Relaxed crystal structures

TmPdZn (Pnma), relaxed in r2SCAN:
{"group": "Pnma", "cell": {"a": 6.88, "b": 4.039, "c": 8.065}, "sites": [["Tm", "4c", 0.0485, 0.25, 0.1885], ["Pd", "4c", 0.2466, 0.25, 0.8794], ["Zn", "4c", 0.1329, 0.25, 0.5634]]}

ZrPdZn (Pnma), relaxed in r2SCAN:
{"group": "Pnma", "cell": {"a": 7.165, "b": 3.555, "c": 8.172}, "sites": [["Zr", "4c", 0.0677, 0.25, 0.1829], ["Pd", "4c", 0.226, 0.25, 0.8751], ["Zn", "4c", 0.1133, 0.25, 0.5675]]}

ScZrPd (I4mm), relaxed in r2SCAN:
{"group": "I4mm", "cell": {"a": 3.327, "c": 10.765}, "sites": [["Pd", "2a", 0, 0, 0], ["Sc", "2a", 0, 0, 0.3473], ["Zr", "2a", 0, 0, 0.6552]]}

YScPd (Pnma), relaxed in r2SCAN:
{"group": "Pnma", "cell": {"a": 6.952, "b": 4.717, "c": 8.38}, "sites": [["Y", "4c", 0.021, 0.25, 0.1765], ["Pd", "4c", 0.2571, 0.25, 0.9033], ["Sc", "4c", 0.1388, 0.25, 0.5765]]}

LuScPd (Pnma), relaxed in r2SCAN:
{"group": "Pnma", "cell": {"a": 6.818, "b": 4.635, "c": 8.324}, "sites": [["Lu", "4c", 0.0194, 0.25, 0.1755], ["Pd", "4c", 0.2508, 0.25, 0.8992], ["Sc", "4c", 0.1423, 0.25, 0.5755]]}

YScPd (P-62m), relaxed in r2SCAN:
{"group": "P-62m", "cell": {"a": 7.082, "c": 4.775}, "sites": [["Y", "3f", 0.5927, 0, 0], ["Sc", "3g", 0.2602, 0, 0.5], ["Pd", "1a", 0, 0, 0], ["Pd", "2d", "1/3", "2/3", 0.5]]}

YMgPd (P-62m), no spin, relaxed in r2SCAN:
{"group": "P-62m", "cell": {"a": 7.435, "c": 4.067}, "sites": [["Y", "3f", 0.5876, 0, 0], ["Mg", "3g", 0.2428, 0, 0.5], ["Pd", "1a", 0, 0, 0], ["Pd", "2d", "1/3", "2/3", 0.5]]}

ThScPd (Pnma), relaxed in r2SCAN:
{"group": "Pnma", "cell": {"a": 7.811, "b": 4.664, "c": 7.936}, "sites": [["Th", "4c", 0.0491, 0.25, 0.1563], ["Pd", "4c", 0.2927, 0.25, 0.8852], ["Sc", "4c", 0.1376, 0.25, 0.5728]]}

YScPd (Pnma), relaxed in PBEsol:
{"group": "Pnma", "cell": {"a": 6.87, "b": 4.634, "c": 8.314}, "sites": [["Y", "4c", 0.0194, 0.25, 0.1778], ["Pd", "4c", 0.256, 0.25, 0.9026], ["Sc", "4c", 0.1411, 0.25, 0.5752]]}
